Relaxed point defects in HfGeSnO6 (P312)

Each is one defect in a periodic cell, named by the atoms that it adds and removes. Nearby atoms may have rearranged, and its site needn't be the most stable one. Unless it was free, the lattice is the bulk crystal's, which may come from another functional.

One interstitial H atom (Ge8HHf8O48Sn8, charge -1), loosely relaxed in r2SCAN:
73
Lattice="-10.1175 0 0 -5.0587 8.762 0 -2.5294 4.381 -9.0853" pbc="T T T"
Hf -7.579 4.389 -9.051
Hf -10.101 8.725 -9.051
Hf -5.116 8.723 -9.053
Hf -7.618 13.111 -9.054
H -12.651 10.216 -8.784
O -9.331 4.241 -7.87
O -6.8 5.945 -7.866
O -14.23 7.292 -7.865
O -9.16 7.254 -7.87
O -6.853 8.642 -7.864
O -9.365 10.302 -7.858
O -4.212 4.294 -7.816
O -11.886 5.833 -7.834
O -11.658 8.428 -7.8
O -14.697 10.211 -7.802
O -16.834 11.704 -7.827
O -11.618 11.958 -7.787
Sn -12.657 10.2 -7.091
Sn -10.122 5.803 -6.802
Sn -5.07 5.831 -6.783
Ge -12.637 7.254 -6.761
Ge -7.604 7.279 -6.777
Sn -7.622 10.198 -6.782
Ge -15.221 11.646 -6.761
Ge -10.126 11.693 -6.732
O -8.524 2.86 -5.792
O -13.436 8.689 -5.798
O -10.967 10.275 -5.786
O -3.489 2.907 -5.681
O -10.919 4.261 -5.696
O -13.443 5.911 -5.69
O -8.366 5.874 -5.729
O -6.005 7.326 -5.726
O -8.442 8.634 -5.721
O -5.835 4.316 -5.632
O -11.06 7.216 -5.649
O -16.036 10.298 -5.649
Hf -15.14 8.766 -4.562
Hf -7.623 4.309 -4.549
Hf -2.525 4.372 -4.499
Hf -10.18 8.743 -4.549
O -6.825 5.885 -3.355
O -6.78 8.643 -3.352
O -11.72 2.919 -3.321
O -6.657 2.905 -3.333
O -9.333 4.273 -3.304
O -4.246 4.26 -3.321
O -11.873 5.89 -3.283
O -14.242 7.301 -3.34
O -9.209 7.291 -3.316
O -11.879 8.649 -3.336
O -14.406 10.293 -3.332
O -9.365 10.271 -3.344
Sn -7.604 1.438 -2.252
Sn -2.542 1.426 -2.283
Ge -5.068 2.893 -2.265
Sn -5.083 5.818 -2.283
Ge -7.598 7.276 -2.294
Ge -10.134 2.897 -2.243
Sn -10.125 5.824 -2.174
Ge -12.671 7.281 -2.244
O -10.916 1.508 -1.195
O -5.855 1.531 -1.191
O -8.54 2.908 -1.186
O -3.496 2.885 -1.196
O -10.97 4.234 -1.176
O -5.86 4.256 -1.197
O -13.464 5.899 -1.191
O -8.327 5.886 -1.196
O -11.09 7.346 -1.186
O -6.014 7.293 -1.207
O -13.477 8.649 -1.185
O -8.4 8.646 -1.206
